Relaxed structures: ZrNI on PtO2

In the stack, the two sheets are strained by up to about 3% to share a cell.

The stack (I6N6O8Pt4Zr6), relaxed in r2SCAN+rVV10:
30
Lattice="6.3462 0 0 -3.1731 5.496 0 0 0 25.9531" pbc="T T F"
O 0.001 1.832 7.037
O 3.173 1.832 7.035
O -1.587 4.58 7.036
O 1.585 4.581 7.036
Pt -0.001 0.001 7.949
Pt -1.586 2.748 7.949
Pt 1.586 2.749 7.949
Pt 3.173 0 7.95
O 1.583 0.92 8.86
O 4.757 0.914 8.863
O 0 3.665 8.865
O 3.177 3.663 8.856
I 2.43 0.167 11.957
I -0.745 2.003 11.951
I 2.417 3.837 11.965
Zr 4.542 0.169 14.178
Zr 1.369 2.002 14.178
Zr -1.804 3.833 14.178
N 0.311 0.17 14.597
N 3.484 2.001 14.597
N 0.309 3.833 14.601
N 4.541 0.17 16.351
N 1.369 2.001 16.351
N -1.806 3.834 16.351
Zr 0.311 0.17 16.77
Zr 3.484 2.002 16.77
Zr 0.311 3.834 16.771
I 2.425 0.17 18.993
I -0.748 2.002 18.993
I 2.425 3.834 18.993
